Relaxed structures from a DFT study of the reaction Sn (adatom) + Si (top layer) → Sn (top layer) + Si (adatom) (incorporation of an adatom) on clean Si(001)-2×1, strained by +1.5% in its plane

They can include metastable forms and reference structures, such as a clean host or a free molecule. Learned potentials proposed many of the starting structures, and made any amorphous part.

A slab (H32Si112Sn), relaxed in r2SCAN+rVV10 with the first 64 atoms held:
145
Lattice="15.6054 0 0 0 15.6054 0 0 0 25" pbc="T T F"
H 1.951 0.807 6
H 5.852 0.807 6
H 9.753 0.807 6
H 13.655 0.807 6
H 1.951 3.094 6
H 5.852 3.094 6
H 9.753 3.094 6
H 13.655 3.094 6
H 1.951 4.708 6
H 5.852 4.708 6
H 9.753 4.708 6
H 13.655 4.708 6
H 1.951 6.996 6
H 5.852 6.996 6
H 9.753 6.996 6
H 13.655 6.996 6
H 1.951 8.61 6
H 5.852 8.61 6
H 9.753 8.61 6
H 13.655 8.61 6
H 1.951 10.897 6
H 5.852 10.897 6
H 9.753 10.897 6
H 13.655 10.897 6
H 1.951 12.511 6
H 5.852 12.511 6
H 9.753 12.511 6
H 13.655 12.511 6
H 1.951 14.798 6
H 5.852 14.798 6
H 9.753 14.798 6
H 13.655 14.798 6
Si 1.951 1.951 6.955
Si 5.852 1.951 6.955
Si 9.753 1.951 6.955
Si 13.655 1.951 6.955
Si 1.951 5.852 6.955
Si 5.852 5.852 6.955
Si 9.753 5.852 6.955
Si 13.655 5.852 6.955
Si 1.951 9.753 6.955
Si 5.852 9.753 6.955
Si 9.753 9.753 6.955
Si 13.655 9.753 6.955
Si 1.951 13.655 6.955
Si 5.852 13.655 6.955
Si 9.753 13.655 6.955
Si 13.655 13.655 6.955
Si 0 1.951 8.3
Si 3.901 1.951 8.3
Si 7.803 1.951 8.3
Si 11.704 1.951 8.3
Si 0 5.852 8.3
Si 3.901 5.852 8.3
Si 7.803 5.852 8.3
Si 11.704 5.852 8.3
Si 0 9.753 8.3
Si 3.901 9.753 8.3
Si 7.803 9.753 8.3
Si 11.704 9.753 8.3
Si 0 13.655 8.3
Si 3.901 13.655 8.3
Si 7.803 13.655 8.3
Si 11.704 13.655 8.3
Si 3.964 0 9.639
Si 3.919 3.901 9.643
Si 11.721 3.906 9.648
Si 15.544 3.901 9.638
Si 3.96 7.8 9.633
Si 7.777 7.799 9.64
Si 11.759 7.803 9.635
Si 15.6 7.796 9.63
Si 3.915 11.707 9.64
Si 7.739 11.705 9.643
Si 11.713 11.702 9.647
Si 15.551 11.712 9.624
Si 11.758 15.603 9.649
Si 7.753 3.908 9.651
Si 7.798 15.602 9.657
Si 15.581 15.602 9.654
Si 1.919 3.898 10.877
Si 9.735 3.916 10.91
Si 1.983 7.802 10.878
Si 9.774 7.807 10.877
Si 1.916 11.709 10.873
Si 9.715 11.726 10.9
Si 1.983 15.603 10.88
Si 9.791 15.587 10.918
Si 5.826 3.897 11.089
Si 13.629 3.893 11.088
Si 5.867 7.802 11.081
Si 13.692 7.783 11.054
Si 5.816 11.714 11.083
Si 13.643 11.729 11.057
Si 5.878 15.603 11.089
Si 13.668 15.589 11.106
Si 1.951 1.949 12.187
Si 9.76 1.955 12.2
Si 1.952 5.85 12.182
Si 9.766 5.888 12.22
Si 1.938 9.758 12.176
Si 9.667 9.752 12.164
Si 1.946 13.653 12.191
Si 9.776 13.646 12.256
Si 13.698 9.756 12.383
Si 5.855 1.948 12.489
Si 13.654 1.945 12.49
Si 13.676 5.849 12.476
Si 5.836 5.851 12.481
Si 5.809 9.755 12.462
Si 13.629 13.635 12.519
Si 5.852 13.659 12.492
Si 11.608 9.771 13.481
Si 3.786 1.846 13.716
Si 11.594 1.834 13.727
Si 0.117 2.046 13.713
Si 7.926 2.037 13.711
Si 0.125 5.74 13.712
Si 7.899 5.752 13.718
Si 11.633 5.934 13.738
Si 3.776 5.955 13.716
Si 3.759 9.658 13.705
Si 0.1 9.856 13.698
Si 7.849 9.891 13.703
Si 0.107 13.542 13.714
Si 7.908 13.544 13.734
Si 3.781 13.754 13.718
Si 11.573 13.632 13.793
Si 2.901 3.897 14.441
Si 0.981 7.804 14.429
Si 8.666 7.846 14.402
Si 2.882 11.708 14.447
Si 0.991 15.594 14.441
Si 8.793 15.581 14.436
Si 10.716 3.887 14.457
Si 10.963 7.911 14.897
Si 10.816 11.614 14.853
Si 0.672 3.893 15.132
Si 8.485 3.898 15.103
Si 3.208 7.811 15.12
Si 0.643 11.693 15.132
Si 3.22 15.603 15.127
Si 11.013 15.572 15.09
Si 8.43 11.687 15.162
Sn 12.329 9.856 16.174

A slab (H32Si112Sn), relaxed in r2SCAN+rVV10 with the first 64 atoms held:
145
Lattice="15.6054 0 0 0 15.6054 0 0 0 25" pbc="T T F"
H 1.951 0.807 6
H 5.852 0.807 6
H 9.753 0.807 6
H 13.655 0.807 6
H 1.951 3.094 6
H 5.852 3.094 6
H 9.753 3.094 6
H 13.655 3.094 6
H 1.951 4.708 6
H 5.852 4.708 6
H 9.753 4.708 6
H 13.655 4.708 6
H 1.951 6.996 6
H 5.852 6.996 6
H 9.753 6.996 6
H 13.655 6.996 6
H 1.951 8.61 6
H 5.852 8.61 6
H 9.753 8.61 6
H 13.655 8.61 6
H 1.951 10.897 6
H 5.852 10.897 6
H 9.753 10.897 6
H 13.655 10.897 6
H 1.951 12.511 6
H 5.852 12.511 6
H 9.753 12.511 6
H 13.655 12.511 6
H 1.951 14.798 6
H 5.852 14.798 6
H 9.753 14.798 6
H 13.655 14.798 6
Si 1.951 1.951 6.955
Si 5.852 1.951 6.955
Si 9.753 1.951 6.955
Si 13.655 1.951 6.955
Si 1.951 5.852 6.955
Si 5.852 5.852 6.955
Si 9.753 5.852 6.955
Si 13.655 5.852 6.955
Si 1.951 9.753 6.955
Si 5.852 9.753 6.955
Si 9.753 9.753 6.955
Si 13.655 9.753 6.955
Si 1.951 13.655 6.955
Si 5.852 13.655 6.955
Si 9.753 13.655 6.955
Si 13.655 13.655 6.955
Si 0 1.951 8.3
Si 3.901 1.951 8.3
Si 7.803 1.951 8.3
Si 11.704 1.951 8.3
Si 0 5.852 8.3
Si 3.901 5.852 8.3
Si 7.803 5.852 8.3
Si 11.704 5.852 8.3
Si 0 9.753 8.3
Si 3.901 9.753 8.3
Si 7.803 9.753 8.3
Si 11.704 9.753 8.3
Si 0 13.655 8.3
Si 3.901 13.655 8.3
Si 7.803 13.655 8.3
Si 11.704 13.655 8.3
Si 15.542 0.001 9.638
Si 3.963 3.901 9.638
Si 7.787 3.906 9.648
Si 15.588 3.901 9.643
Si 3.907 7.796 9.63
Si 7.749 7.802 9.635
Si 11.73 7.799 9.64
Si 15.547 7.8 9.633
Si 3.955 11.712 9.625
Si 7.793 11.703 9.646
Si 11.767 11.705 9.643
Si 15.591 11.707 9.64
Si 7.749 15.603 9.649
Si 11.754 3.908 9.651
Si 3.926 15.602 9.653
Si 11.709 15.602 9.657
Si 1.983 3.898 10.878
Si 9.772 3.919 10.911
Si 1.918 7.802 10.878
Si 9.733 7.809 10.877
Si 1.984 11.709 10.873
Si 9.79 11.728 10.899
Si 1.918 15.603 10.879
Si 9.715 15.588 10.919
Si 5.878 3.892 11.088
Si 13.681 3.897 11.088
Si 5.815 7.783 11.054
Si 13.64 7.802 11.081
Si 5.863 11.729 11.057
Si 13.69 11.715 11.083
Si 5.838 15.589 11.106
Si 13.629 15.603 11.088
Si 1.95 1.948 12.187
Si 9.747 1.957 12.201
Si 1.95 5.85 12.184
Si 9.742 5.891 12.223
Si 1.963 9.757 12.176
Si 9.84 9.755 12.162
Si 1.955 13.653 12.19
Si 9.731 13.647 12.256
Si 5.808 9.755 12.384
Si 5.853 1.945 12.491
Si 13.652 1.948 12.489
Si 5.831 5.848 12.475
Si 13.671 5.851 12.48
Si 13.698 9.755 12.462
Si 5.878 13.635 12.519
Si 13.654 13.659 12.491
Si 7.899 9.769 13.48
Si 0.116 1.846 13.715
Si 7.912 1.83 13.73
Si 3.784 2.047 13.713
Si 11.58 2.035 13.712
Si 3.778 5.742 13.713
Si 11.612 5.746 13.722
Si 7.873 5.929 13.736
Si 0.125 5.955 13.718
Si 0.141 9.657 13.705
Si 3.8 9.857 13.698
Si 11.656 9.887 13.699
Si 3.794 13.544 13.712
Si 11.599 13.543 13.735
Si 0.12 13.754 13.716
Si 7.933 13.632 13.793
Si 1 3.897 14.442
Si 2.921 7.805 14.431
Si 10.839 7.84 14.39
Si 1.018 11.707 14.445
Si 2.909 15.596 14.441
Si 10.713 15.58 14.436
Si 8.792 3.882 14.458
Si 8.693 11.612 14.848
Si 8.545 7.907 14.893
Si 3.23 3.895 15.132
Si 11.023 3.894 15.109
Si 0.693 7.81 15.122
Si 3.256 11.695 15.13
Si 0.68 15.603 15.127
Si 8.493 15.57 15.095
Si 11.077 11.683 15.164
Sn 7.19 9.85 16.178

A slab (H32Si112Sn), relaxed in r2SCAN+rVV10 with the first 64 atoms held:
145
Lattice="15.6054 0 0 0 15.6054 0 0 0 25" pbc="T T F"
H 1.951 0.807 6
H 5.852 0.807 6
H 9.753 0.807 6
H 13.655 0.807 6
H 1.951 3.094 6
H 5.852 3.094 6
H 9.753 3.094 6
H 13.655 3.094 6
H 1.951 4.708 6
H 5.852 4.708 6
H 9.753 4.708 6
H 13.655 4.708 6
H 1.951 6.996 6
H 5.852 6.996 6
H 9.753 6.996 6
H 13.655 6.996 6
H 1.951 8.61 6
H 5.852 8.61 6
H 9.753 8.61 6
H 13.655 8.61 6
H 1.951 10.897 6
H 5.852 10.897 6
H 9.753 10.897 6
H 13.655 10.897 6
H 1.951 12.511 6
H 5.852 12.511 6
H 9.753 12.511 6
H 13.655 12.511 6
H 1.951 14.798 6
H 5.852 14.798 6
H 9.753 14.798 6
H 13.655 14.798 6
Si 1.951 1.951 6.955
Si 5.852 1.951 6.955
Si 9.753 1.951 6.955
Si 13.655 1.951 6.955
Si 1.951 5.852 6.955
Si 5.852 5.852 6.955
Si 9.753 5.852 6.955
Si 13.655 5.852 6.955
Si 1.951 9.753 6.955
Si 5.852 9.753 6.955
Si 9.753 9.753 6.955
Si 13.655 9.753 6.955
Si 1.951 13.655 6.955
Si 5.852 13.655 6.955
Si 9.753 13.655 6.955
Si 13.655 13.655 6.955
Si 0 1.951 8.3
Si 3.901 1.951 8.3
Si 7.803 1.951 8.3
Si 11.704 1.951 8.3
Si 0 5.852 8.3
Si 3.901 5.852 8.3
Si 7.803 5.852 8.3
Si 11.704 5.852 8.3
Si 0 9.753 8.3
Si 3.901 9.753 8.3
Si 7.803 9.753 8.3
Si 11.704 9.753 8.3
Si 0 13.655 8.3
Si 3.901 13.655 8.3
Si 7.803 13.655 8.3
Si 11.704 13.655 8.3
Si 15.589 0.001 9.645
Si 3.914 3.899 9.642
Si 15.537 3.905 9.643
Si 3.956 7.797 9.63
Si 7.781 7.792 9.636
Si 11.768 7.796 9.633
Si 15.594 7.797 9.636
Si 3.915 11.709 9.64
Si 7.745 11.71 9.636
Si 11.726 11.711 9.636
Si 15.547 11.708 9.634
Si 3.971 15.602 9.646
Si 7.792 -0.001 9.652
Si 7.749 3.907 9.651
Si 11.713 3.908 9.655
Si 11.751 15.602 9.654
Si 1.987 -0.001 10.88
Si 1.914 3.899 10.879
Si 9.724 3.924 10.919
Si 1.982 7.801 10.877
Si 9.781 7.786 10.863
Si 1.918 11.706 10.879
Si 9.73 11.742 10.869
Si 9.773 15.601 10.92
Si 13.68 0.003 11.09
Si 5.821 3.885 11.085
Si 13.62 3.912 11.101
Si 5.868 7.785 11.068
Si 13.689 7.793 11.072
Si 5.823 11.712 11.075
Si 13.638 11.716 11.076
Si 5.891 15.59 11.104
Si 9.767 9.763 12.084
Si 1.952 1.949 12.188
Si 9.752 1.961 12.198
Si 1.947 5.85 12.182
Si 9.769 5.891 12.248
Si 1.95 9.753 12.183
Si 9.771 13.644 12.249
Si 1.959 13.655 12.189
Si 5.82 9.746 12.428
Si 13.678 9.746 12.433
Si 5.855 1.94 12.494
Si 13.66 1.957 12.485
Si 5.829 5.835 12.474
Si 13.651 5.867 12.509
Si 5.873 13.634 12.518
Si 13.663 13.662 12.491
Si 11.583 9.739 13.548
Si 7.911 9.798 13.548
Si 3.784 1.842 13.718
Si 11.592 1.881 13.708
Si 7.925 2.028 13.722
Si 0.119 2.051 13.717
Si 7.872 5.693 13.734
Si 0.121 5.75 13.717
Si 3.774 5.95 13.714
Si 3.784 9.65 13.704
Si 0.113 9.857 13.705
Si 0.123 13.55 13.714
Si 11.602 13.724 13.726
Si 3.791 13.753 13.72
Si 11.606 5.987 13.809
Si 7.944 13.522 13.788
Si 8.725 7.758 14.309
Si 2.901 3.894 14.444
Si 1 7.808 14.434
Si 2.902 11.701 14.438
Si 1 15.601 14.443
Si 10.702 3.923 14.463
Si 8.823 15.591 14.455
Si 11.053 11.671 14.748
Si 8.661 11.549 14.945
Si 10.931 7.971 15.014
Si 11.04 0.01 15.062
Si 0.673 3.899 15.131
Si 8.471 3.872 15.138
Si 3.228 7.805 15.125
Si 0.672 11.699 15.13
Si 3.229 15.602 15.135
Sn 10.232 10.417 16.938

A slab (H32Si112Sn), relaxed in r2SCAN+rVV10 with the first 64 atoms held:
145
Lattice="15.6054 0 0 0 15.6054 0 0 0 25" pbc="T T F"
H 1.951 0.807 6
H 5.852 0.807 6
H 9.753 0.807 6
H 13.655 0.807 6
H 1.951 3.094 6
H 5.852 3.094 6
H 9.753 3.094 6
H 13.655 3.094 6
H 1.951 4.708 6
H 5.852 4.708 6
H 9.753 4.708 6
H 13.655 4.708 6
H 1.951 6.996 6
H 5.852 6.996 6
H 9.753 6.996 6
H 13.655 6.996 6
H 1.951 8.61 6
H 5.852 8.61 6
H 9.753 8.61 6
H 13.655 8.61 6
H 1.951 10.897 6
H 5.852 10.897 6
H 9.753 10.897 6
H 13.655 10.897 6
H 1.951 12.511 6
H 5.852 12.511 6
H 9.753 12.511 6
H 13.655 12.511 6
H 1.951 14.798 6
H 5.852 14.798 6
H 9.753 14.798 6
H 13.655 14.798 6
Si 1.951 1.951 6.955
Si 5.852 1.951 6.955
Si 9.753 1.951 6.955
Si 13.655 1.951 6.955
Si 1.951 5.852 6.955
Si 5.852 5.852 6.955
Si 9.753 5.852 6.955
Si 13.655 5.852 6.955
Si 1.951 9.753 6.955
Si 5.852 9.753 6.955
Si 9.753 9.753 6.955
Si 13.655 9.753 6.955
Si 1.951 13.655 6.955
Si 5.852 13.655 6.955
Si 9.753 13.655 6.955
Si 13.655 13.655 6.955
Si 0 1.951 8.3
Si 3.901 1.951 8.3
Si 7.803 1.951 8.3
Si 11.704 1.951 8.3
Si 0 5.852 8.3
Si 3.901 5.852 8.3
Si 7.803 5.852 8.3
Si 11.704 5.852 8.3
Si 0 9.753 8.3
Si 3.901 9.753 8.3
Si 7.803 9.753 8.3
Si 11.704 9.753 8.3
Si 0 13.655 8.3
Si 3.901 13.655 8.3
Si 7.803 13.655 8.3
Si 11.704 13.655 8.3
Si 15.593 0.002 9.642
Si 3.918 3.9 9.645
Si 15.535 3.905 9.646
Si 3.959 7.799 9.634
Si 7.78 7.796 9.636
Si 11.761 7.796 9.636
Si 15.592 7.798 9.64
Si 3.913 11.71 9.636
Si 7.738 11.71 9.634
Si 11.726 11.715 9.636
Si 15.55 11.71 9.63
Si 3.97 15.602 9.643
Si 7.755 3.904 9.655
Si 11.714 3.902 9.652
Si 7.794 15.598 9.655
Si 11.758 15.6 9.651
Si 1.987 0.003 10.879
Si 1.915 3.903 10.879
Si 9.734 3.906 10.921
Si 1.983 7.801 10.878
Si 9.776 7.764 10.869
Si 1.919 11.706 10.877
Si 9.725 11.72 10.863
Si 9.783 15.582 10.919
Si 13.686 0.016 11.085
Si 5.827 3.898 11.09
Si 13.616 3.917 11.104
Si 5.869 7.79 11.076
Si 13.683 7.795 11.074
Si 5.818 11.714 11.072
Si 13.639 11.722 11.068
Si 5.887 15.595 11.101
Si 9.74 9.743 12.084
Si 9.755 1.94 12.198
Si 1.95 1.953 12.188
Si 1.943 5.853 12.188
Si 1.951 9.755 12.183
Si 9.739 13.615 12.248
Si 1.955 13.657 12.182
Si 9.736 5.863 12.251
Si 5.828 9.76 12.433
Si 13.687 9.761 12.427
Si 5.847 1.944 12.486
Si 13.651 1.961 12.494
Si 5.844 5.845 12.49
Si 13.634 5.873 12.517
Si 5.856 13.639 12.51
Si 13.678 13.671 12.474
Si 11.595 9.709 13.547
Si 7.923 9.766 13.548
Si 3.782 1.851 13.716
Si 11.582 1.873 13.722
Si 7.915 2.018 13.709
Si 0.116 2.059 13.718
Si 0.11 5.754 13.719
Si 7.904 5.782 13.726
Si 3.779 5.957 13.713
Si 3.788 9.651 13.704
Si 0.116 9.857 13.704
Si 0.128 13.557 13.713
Si 3.78 13.756 13.718
Si 11.635 13.814 13.734
Si 11.564 5.984 13.789
Si 7.902 13.519 13.809
Si 10.783 11.749 14.308
Si 1 0.007 14.443
Si 2.902 3.906 14.445
Si 0.996 7.806 14.439
Si 2.901 11.7 14.434
Si 10.686 3.916 14.456
Si 8.806 15.583 14.464
Si 8.452 7.835 14.747
Si 10.844 7.959 14.944
Si 8.577 11.534 15.013
Si 3.228 0.003 15.131
Si 11.037 0.03 15.14
Si 0.672 3.906 15.132
Si 8.467 3.891 15.061
Si 3.227 7.808 15.127
Si 0.672 11.702 15.125
Sn 9.278 9.087 16.939

A slab (H32Si112Sn), relaxed in r2SCAN+rVV10 with the first 64 atoms held:
145
Lattice="15.6054 0 0 0 15.6054 0 0 0 25" pbc="T T F"
H 1.951 0.807 6
H 5.852 0.807 6
H 9.753 0.807 6
H 13.655 0.807 6
H 1.951 3.094 6
H 5.852 3.094 6
H 9.753 3.094 6
H 13.655 3.094 6
H 1.951 4.708 6
H 5.852 4.708 6
H 9.753 4.708 6
H 13.655 4.708 6
H 1.951 6.996 6
H 5.852 6.996 6
H 9.753 6.996 6
H 13.655 6.996 6
H 1.951 8.61 6
H 5.852 8.61 6
H 9.753 8.61 6
H 13.655 8.61 6
H 1.951 10.897 6
H 5.852 10.897 6
H 9.753 10.897 6
H 13.655 10.897 6
H 1.951 12.511 6
H 5.852 12.511 6
H 9.753 12.511 6
H 13.655 12.511 6
H 1.951 14.798 6
H 5.852 14.798 6
H 9.753 14.798 6
H 13.655 14.798 6
Si 1.951 1.951 6.955
Si 5.852 1.951 6.955
Si 9.753 1.951 6.955
Si 13.655 1.951 6.955
Si 1.951 5.852 6.955
Si 5.852 5.852 6.955
Si 9.753 5.852 6.955
Si 13.655 5.852 6.955
Si 1.951 9.753 6.955
Si 5.852 9.753 6.955
Si 9.753 9.753 6.955
Si 13.655 9.753 6.955
Si 1.951 13.655 6.955
Si 5.852 13.655 6.955
Si 9.753 13.655 6.955
Si 13.655 13.655 6.955
Si 0 1.951 8.3
Si 3.901 1.951 8.3
Si 7.803 1.951 8.3
Si 11.704 1.951 8.3
Si 0 5.852 8.3
Si 3.901 5.852 8.3
Si 7.803 5.852 8.3
Si 11.704 5.852 8.3
Si 0 9.753 8.3
Si 3.901 9.753 8.3
Si 7.803 9.753 8.3
Si 11.704 9.753 8.3
Si 0 13.655 8.3
Si 3.901 13.655 8.3
Si 7.803 13.655 8.3
Si 11.704 13.655 8.3
Si 3.917 0.001 9.645
Si 3.971 3.905 9.643
Si 15.593 3.899 9.642
Si 3.913 7.797 9.636
Si 7.739 7.797 9.634
Si 11.725 7.792 9.637
Si 15.55 7.797 9.63
Si 3.96 11.708 9.634
Si 7.781 11.71 9.637
Si 11.762 11.71 9.636
Si 15.592 11.709 9.64
Si 15.535 15.602 9.646
Si 11.715 -0.001 9.651
Si 7.794 3.908 9.654
Si 11.759 3.907 9.651
Si 7.754 15.603 9.653
Si 1.914 -0.001 10.88
Si 1.988 3.899 10.879
Si 9.783 3.924 10.917
Si 1.918 7.802 10.877
Si 9.725 7.787 10.864
Si 1.984 11.706 10.878
Si 9.777 11.742 10.869
Si 9.733 15.602 10.918
Si 5.827 0.002 11.09
Si 5.887 3.912 11.102
Si 13.686 3.887 11.086
Si 5.818 7.793 11.073
Si 13.638 7.786 11.069
Si 5.87 11.716 11.077
Si 13.684 11.713 11.076
Si 13.616 15.591 11.104
Si 9.738 9.763 12.087
Si 1.95 1.949 12.188
Si 9.755 1.961 12.196
Si 1.954 5.851 12.183
Si 9.736 5.889 12.248
Si 1.951 9.753 12.182
Si 9.735 13.646 12.246
Si 1.943 13.655 12.189
Si 5.83 9.746 12.436
Si 13.686 9.746 12.43
Si 13.652 1.941 12.496
Si 5.848 1.956 12.486
Si 13.676 5.837 12.475
Si 5.855 5.867 12.509
Si 13.634 13.635 12.517
Si 5.847 13.661 12.491
Si 7.924 9.738 13.553
Si 11.594 9.8 13.551
Si 0.118 1.842 13.719
Si 7.916 1.877 13.709
Si 11.58 2.029 13.722
Si 3.782 2.052 13.717
Si 11.632 5.694 13.735
Si 3.779 5.752 13.717
Si 0.127 5.95 13.715
Si 0.117 9.648 13.705
Si 3.788 9.858 13.705
Si 3.78 13.55 13.713
Si 7.908 13.726 13.728
Si 0.111 13.752 13.72
Si 7.9 5.984 13.809
Si 11.562 13.528 13.787
Si 10.779 7.76 14.315
Si 1.003 3.895 14.442
Si 2.899 7.809 14.433
Si 0.999 11.7 14.437
Si 2.901 15.602 14.441
Si 8.805 3.92 14.462
Si 10.678 15.594 14.458
Si 8.454 11.672 14.751
Si 10.847 11.555 14.944
Si 8.573 7.968 15.02
Si 8.46 0.009 15.075
Si 3.23 3.902 15.134
Si 11.035 3.872 15.143
Si 0.671 7.804 15.13
Si 3.229 11.7 15.13
Si 0.673 15.601 15.137
Sn 9.292 10.433 16.944

A slab (H32Si112Sn), relaxed in r2SCAN+rVV10 with the first 64 atoms held:
145
Lattice="15.6054 0 0 0 15.6054 0 0 0 25" pbc="T T F"
H 1.951 0.807 6
H 5.852 0.807 6
H 9.753 0.807 6
H 13.655 0.807 6
H 1.951 3.094 6
H 5.852 3.094 6
H 9.753 3.094 6
H 13.655 3.094 6
H 1.951 4.708 6
H 5.852 4.708 6
H 9.753 4.708 6
H 13.655 4.708 6
H 1.951 6.996 6
H 5.852 6.996 6
H 9.753 6.996 6
H 13.655 6.996 6
H 1.951 8.61 6
H 5.852 8.61 6
H 9.753 8.61 6
H 13.655 8.61 6
H 1.951 10.897 6
H 5.852 10.897 6
H 9.753 10.897 6
H 13.655 10.897 6
H 1.951 12.511 6
H 5.852 12.511 6
H 9.753 12.511 6
H 13.655 12.511 6
H 1.951 14.798 6
H 5.852 14.798 6
H 9.753 14.798 6
H 13.655 14.798 6
Si 1.951 1.951 6.955
Si 5.852 1.951 6.955
Si 9.753 1.951 6.955
Si 13.655 1.951 6.955
Si 1.951 5.852 6.955
Si 5.852 5.852 6.955
Si 9.753 5.852 6.955
Si 13.655 5.852 6.955
Si 1.951 9.753 6.955
Si 5.852 9.753 6.955
Si 9.753 9.753 6.955
Si 13.655 9.753 6.955
Si 1.951 13.655 6.955
Si 5.852 13.655 6.955
Si 9.753 13.655 6.955
Si 13.655 13.655 6.955
Si 0 1.951 8.3
Si 3.901 1.951 8.3
Si 7.803 1.951 8.3
Si 11.704 1.951 8.3
Si 0 5.852 8.3
Si 3.901 5.852 8.3
Si 7.803 5.852 8.3
Si 11.704 5.852 8.3
Si 0 9.753 8.3
Si 3.901 9.753 8.3
Si 7.803 9.753 8.3
Si 11.704 9.753 8.3
Si 0 13.655 8.3
Si 3.901 13.655 8.3
Si 7.803 13.655 8.3
Si 11.704 13.655 8.3
Si 15.536 0.003 9.643
Si 3.957 3.896 9.63
Si 7.782 3.891 9.636
Si 11.768 3.895 9.634
Si 15.593 3.896 9.636
Si 3.915 7.808 9.641
Si 7.745 7.809 9.636
Si 11.726 7.809 9.636
Si 15.547 7.807 9.634
Si 3.971 11.7 9.646
Si 15.589 11.705 9.645
Si 3.914 15.603 9.642
Si 7.748 0.005 9.651
Si 11.713 0.007 9.654
Si 7.792 11.704 9.651
Si 11.752 11.701 9.653
Si 9.723 0.023 10.918
Si 1.983 3.899 10.877
Si 9.782 3.886 10.864
Si 1.918 7.804 10.878
Si 9.73 7.84 10.869
Si 1.986 11.703 10.88
Si 9.774 11.701 10.918
Si 1.914 15.602 10.879
Si 13.619 0.01 11.101
Si 5.869 3.884 11.068
Si 13.688 3.892 11.072
Si 5.824 7.811 11.076
Si 13.637 7.814 11.077
Si 5.891 11.689 11.104
Si 13.679 11.706 11.09
Si 5.821 15.589 11.086
Si 9.768 5.862 12.089
Si 1.947 1.949 12.182
Si 9.768 1.989 12.247
Si 1.95 5.851 12.182
Si 9.773 9.744 12.246
Si 1.957 9.753 12.189
Si 1.951 13.653 12.189
Si 9.753 13.666 12.198
Si 5.822 5.844 12.43
Si 13.676 5.845 12.435
Si 5.831 1.934 12.475
Si 13.65 1.965 12.508
Si 5.873 9.734 12.517
Si 13.66 9.76 12.49
Si 5.856 13.644 12.496
Si 13.658 13.66 12.486
Si 11.582 5.837 13.555
Si 7.913 5.898 13.553
Si 0.12 1.849 13.716
Si 7.874 1.792 13.735
Si 3.774 2.048 13.713
Si 3.785 5.748 13.704
Si 0.113 5.954 13.703
Si 0.121 9.648 13.713
Si 11.6 9.825 13.726
Si 3.79 9.851 13.719
Si 3.784 13.547 13.719
Si 11.592 13.582 13.711
Si 7.927 13.733 13.723
Si 0.118 13.753 13.717
Si 11.605 2.083 13.806
Si 7.945 9.627 13.786
Si 8.73 3.858 14.313
Si 1 3.906 14.434
Si 2.904 7.799 14.439
Si 0.996 11.699 14.445
Si 2.9 15.599 14.444
Si 10.703 0.018 14.464
Si 8.831 11.692 14.457
Si 11.053 7.772 14.751
Si 8.662 7.654 14.942
Si 10.935 4.066 15.02
Si 3.229 3.903 15.123
Si 0.674 7.796 15.125
Si 3.226 11.7 15.132
Si 11.049 11.713 15.075
Si 0.673 15.604 15.129
Si 8.473 15.576 15.141
Sn 10.216 6.54 16.948
